Relaxed crystal structures

SnPo (R-3m), relaxed in r2SCAN+rVV10:
{"group": "R-3m", "cell": {"a": 4.405, "c": 24.974}, "sites": [["Sn", "6c", 0, 0, 0.3745], ["Po", "6c", 0, 0, 0.1067]]}

SnPo (R-3m), relaxed in r2SCAN+rVV10:
{"group": "R-3m", "cell": {"a": 4.37, "c": 25.81}, "sites": [["Sn", "6c", 0, 0, 0.2933], ["Po", "6c", 0, 0, 0.1043]]}

SnPo (P-3m1), relaxed in r2SCAN+rVV10:
{"group": "P-3m1", "cell": {"a": 4.356, "c": 9.395}, "sites": [["Sn", "2d", "1/3", "2/3", 0.111], ["Po", "2c", 0, 0, 0.2877]]}
